Relaxed point defects in BiY3O6 (Ia-3)

Each is one defect in a periodic cell, named by the atoms that it adds and removes. Nearby atoms may have rearranged, and its site needn't be the most stable one. Unless it was free, the lattice is the bulk crystal's, which may come from another functional.

O in place of one Bi atom (Bi7O49Y24, charge -4, atomic moments summing to 0.9 μB), relaxed in r2SCAN:
80
Lattice="0 0 -10.7348 0 10.7348 0 10.7348 0 0" pbc="T T T"
Y 2.611 4.996 -10.687
Y 8.03 5.68 -10.713
Y 10.718 8.036 -10.434
Y 5.279 2.685 -10.338
O 3.917 1.125 -9.754
O 9.677 1.413 -9.603
O 0.924 3.931 -9.642
O 6.939 4.109 -9.607
O 1.597 6.699 -9.616
O 9.04 9.357 -9.619
O 6.554 7.016 -9.487
O 4.169 9.063 -9.479
O 4.178 4.41 -9.421
O 1.141 9.68 -9.336
O 9.494 6.453 -9.198
O 6.694 1.128 -9.136
Y 5.013 0.032 -8.096
Bi 8.143 2.733 -8.14
Bi 8.042 7.938 -8.058
Y 10.393 10.715 -8.055
Y 0.384 5.286 -8.039
Bi 2.6 8.145 -8.008
Y 5.52 5.205 -7.918
O 4.068 6.784 -7.168
O 9.467 4.262 -6.968
O 6.643 9.539 -7.013
O 1.121 0.934 -6.788
O 6.787 3.575 -6.665
O 9.057 1.265 -6.569
O 1.137 6.937 -6.624
O 9.609 9.16 -6.607
O 4.434 1.323 -6.519
O 3.763 9.458 -6.475
O 1.361 4.16 -6.363
O 4.319 4.319 -6.412
O 6.881 6.547 -6.449
Y 0.038 2.643 -5.754
Y 5.344 8.045 -5.767
Y 2.81 5.529 -5.557
Y 2.715 0.389 -5.464
Y 8.052 4.967 -5.396
Y 8.009 10.402 -5.419
Y 5.219 2.833 -5.218
Y 0.021 8.022 -5.06
O 9.173 6.588 -4.28
O 1.547 9.501 -4.293
O 7.001 1.248 -4.178
O 4.278 6.869 -4.166
O 9.558 3.719 -4.102
O 6.444 9.175 -4.138
O 1.176 1.644 -4.031
O 3.549 4.059 -3.959
O 6.557 4.265 -3.825
O 9.415 9.559 -3.785
O 4.065 1.201 -3.705
O 1.254 6.546 -3.712
Bi 2.681 8.029 -2.793
Y 5.695 0.015 -2.685
Bi 7.956 2.667 -2.709
Y 4.964 5.34 -2.678
Y 10.39 5.329 -2.737
Bi 8.001 8.001 -2.734
Y 0.311 10.697 -2.735
Bi 2.683 2.625 -2.634
O 9.406 1.095 -1.68
O 1.279 4.121 -1.724
O 6.584 6.439 -1.566
O 4.13 9.598 -1.577
O 1.112 9.088 -1.378
O 4.162 3.671 -1.3
O 9.566 6.956 -1.33
O 1.553 1.218 -1.18
O 6.465 1.551 -1.238
O 3.716 6.616 -1.195
O 6.95 9.415 -1.174
O 9.184 4.122 -1.132
Y 10.712 2.666 -0.354
Y 5.325 8.002 -0.331
Y 8.036 0.3 -0.009
Y 2.705 10.392 -0.01
